Relaxed structures: P63/mmc TaS2(0001) on Immm Sr2PdO3(101)

8 cells of TaS2(0001) on 3 of Sr2PdO3(101), with [14-50] along [1-3-1]; the film is strained by +4.1% and −0.2% in the plane and −1.5% along its normal. The learned potential PET-MAD placed the film on the substrate, for up to three pairs of terminations. DFT then relaxed up to 6 Å on each side of the interface, with the rest of the substrate held and the rest of the film rigid, and the same atoms of each slab alone.

The interface (63 O, 21 Pd, 32 S, 42 Sr and 16 Ta atoms), relaxed in r2SCAN+rVV10:
174
Lattice="5.9887 6.6274 0 -5.9887 6.6274 0 0 0 48" pbc="T T F"
Sr 0.002 1.306 6.955
Sr -1.994 7.934 6.955
Sr 1.999 7.934 6.955
O 0.006 3.559 7.579
O -1.991 10.187 7.579
O 2.002 10.187 7.579
Pd -3.991 5.551 7.854
Pd 0.001 5.551 7.854
Pd 3.994 5.551 7.854
O -1.996 5.752 8.057
O 1.997 5.752 8.057
O 0 12.379 8.057
O -3.991 7.626 8.311
O 0.001 7.626 8.311
O 3.994 7.626 8.311
Sr -1.993 3.42 9.099
Sr 1.999 3.42 9.099
Sr 0.003 10.047 9.099
Sr 0 0.325 10.203
Sr -1.996 6.952 10.203
Sr 1.996 6.952 10.203
O 0.002 2.681 10.87
O -1.994 9.309 10.87
O 1.998 9.309 10.87
O -1.996 4.727 11.303
O 1.997 4.727 11.303
O 0 11.355 11.303
Pd -3.992 4.637 11.426
Pd 0.001 4.637 11.426
Pd 3.993 4.637 11.426
O -3.992 6.645 11.895
O 0 6.645 11.895
O 3.992 6.645 11.895
Sr -1.996 2.391 12.549
Sr 1.996 2.391 12.549
Sr 0 9.018 12.549
Sr -1.996 6.014 13.546
Sr 1.996 6.014 13.546
Sr 0 12.642 13.546
O 0 1.76 14.2
O -1.996 8.388 14.2
O 1.996 8.388 14.2
O -1.996 3.736 14.744
Pd 0 3.736 14.744
O 1.996 3.736 14.744
Pd -1.996 10.363 14.744
O 0 10.363 14.744
Pd 1.996 10.363 14.744
O -3.992 5.711 15.288
O 0 5.711 15.288
O 3.992 5.711 15.288
Sr -3.993 8.084 15.941
Sr 0 8.084 15.941
Sr 3.992 8.084 15.941
Sr -1.996 5.081 16.939
Sr 1.996 5.081 16.939
Sr 0 11.708 16.939
O 0 0.826 17.592
O -1.996 7.454 17.592
O 1.996 7.454 17.592
O -1.996 2.802 18.136
Pd 0 2.802 18.136
O 1.996 2.802 18.136
Pd -1.996 9.429 18.136
O 0 9.429 18.136
Pd 1.996 9.429 18.136
O -3.992 4.777 18.68
O 0 4.777 18.68
O 3.992 4.777 18.68
Sr -3.993 7.15 19.333
Sr 0 7.15 19.333
Sr 3.992 7.15 19.333
Sr -1.996 4.147 20.331
Sr 1.996 4.147 20.331
Sr 0 10.774 20.331
O -1.996 6.52 20.984
O 1.996 6.52 20.984
O 0 13.147 20.984
Pd 0 1.868 21.528
O -3.992 8.495 21.528
Pd -1.996 8.495 21.528
O 0 8.495 21.528
Pd 1.996 8.495 21.528
O 3.992 8.495 21.528
O 0 3.843 22.072
O -1.996 10.471 22.072
O 1.996 10.471 22.072
Sr -3.993 6.216 22.725
Sr 0 6.216 22.725
Sr 3.992 6.216 22.725
Sr -1.996 3.213 23.723
Sr 1.996 3.213 23.723
Sr 0 9.84 23.723
O -1.995 5.592 24.388
O 1.999 5.594 24.378
O 0 12.221 24.378
Pd 0.003 0.961 24.873
O -3.991 7.516 24.944
O 0.001 7.517 24.946
O 3.994 7.538 24.91
Pd -1.995 7.587 24.876
Pd 1.995 7.589 24.873
O 0.005 2.935 25.361
O -1.995 9.565 25.356
O 1.994 9.563 25.362
Sr -3.991 5.262 26.123
Sr 0.002 5.263 26.124
Sr 3.994 5.277 26.061
Sr 1.986 2.25 27.161
Sr -1.991 2.265 27.162
Sr 0.018 8.878 27.164
O 1.975 4.654 27.909
O 0.029 11.281 27.913
O -1.99 4.65 27.956
O -3.985 6.538 28.247
O 3.997 6.552 28.166
Pd 0.008 0.087 28.332
O 0.001 6.538 28.25
Pd -1.992 6.711 28.35
Pd 1.997 6.715 28.332
O -1.993 8.701 28.537
O -0.005 2.073 28.56
O 2.012 8.7 28.562
Sr -1.993 10.926 29.295
Sr -0.004 4.272 29.476
Sr 2.017 10.899 29.476
S 1.038 2.597 32.005
S -1.945 4.235 31.996
S -4.968 5.863 32.019
S 1.061 5.861 32.02
S 3.982 7.513 31.987
S -2.008 7.551 31.999
S 0.987 9.222 31.997
S -1.948 10.861 32.16
Ta -0.977 2.49 33.535
Ta -0.944 5.97 33.546
Ta 1.987 7.585 33.545
Ta 2.028 4.197 33.631
Ta 5.056 5.986 33.61
Ta -4 7.559 33.552
Ta -0.961 9.101 33.606
Ta 2.065 10.82 33.566
S -1.929 4.234 35.029
S 0.99 2.567 35.099
S -4.938 5.856 35.082
S 1.029 5.892 35.081
S -2.027 7.516 35.108
S 3.961 7.556 35.101
S 1.02 9.226 35.101
S -1.946 10.863 35.102
S 0 0.911 38.085
S 0 4.225 38.085
S -2.995 5.882 38.085
S 2.994 5.882 38.085
S 0 7.539 38.085
S -2.995 9.195 38.085
S 2.994 9.195 38.085
S 0 10.852 38.085
Ta -1.014 2.565 39.609
Ta 1.981 4.221 39.609
Ta -1.014 5.878 39.609
Ta 4.975 5.878 39.609
Ta -4.008 7.535 39.609
Ta 1.981 7.535 39.609
Ta -1.014 9.192 39.609
Ta 1.981 10.849 39.609
S -0.003 0.909 41.147
S -0.003 4.223 41.147
S -2.997 5.88 41.147
S 2.991 5.88 41.147
S -0.003 7.536 41.147
S -2.997 9.193 41.147
S 2.991 9.193 41.147
S -0.003 10.85 41.147

The strained slab of P63/mmc TaS2(0001) alone (32 S and 16 Ta atoms), relaxed in r2SCAN+rVV10:
48
Lattice="5.9887 6.6274 0 -5.9887 6.6274 0 0 0 22.4" pbc="T T F"
S 1 2.566 6.646
S -1.996 4.223 6.646
S -4.99 5.881 6.646
S 0.999 5.881 6.646
S -1.994 7.538 6.646
S 3.994 7.537 6.646
S 1 9.194 6.646
S -1.996 10.851 6.645
Ta -0.989 2.568 8.184
Ta 2.005 4.225 8.184
Ta -0.99 5.879 8.184
Ta 5 5.879 8.184
Ta -3.982 7.536 8.184
Ta 2.007 7.537 8.184
Ta -0.988 9.196 8.184
Ta 2.004 10.852 8.184
S 1.001 2.566 9.713
S -1.994 4.223 9.714
S -4.988 5.881 9.714
S 1 5.881 9.714
S -1.993 7.538 9.713
S 3.996 7.537 9.714
S 1.001 9.194 9.714
S -1.995 10.851 9.714
S -0.074 0.945 12.672
S -0.074 4.258 12.672
S -3.069 5.915 12.672
S 2.92 5.915 12.672
S -0.074 7.572 12.672
S -3.069 9.229 12.672
S 2.92 9.229 12.672
S -0.074 10.886 12.672
Ta -1.088 2.598 14.196
Ta 1.907 4.255 14.196
Ta -1.088 5.912 14.196
Ta 4.901 5.912 14.196
Ta -4.082 7.569 14.196
Ta 1.907 7.569 14.196
Ta -1.088 9.226 14.196
Ta 1.907 10.882 14.196
S -0.077 0.942 15.735
S -0.077 4.256 15.735
S -3.071 5.913 15.735
S 2.917 5.913 15.735
S -0.077 7.57 15.735
S -3.071 9.227 15.735
S 2.917 9.227 15.735
S -0.077 10.883 15.735
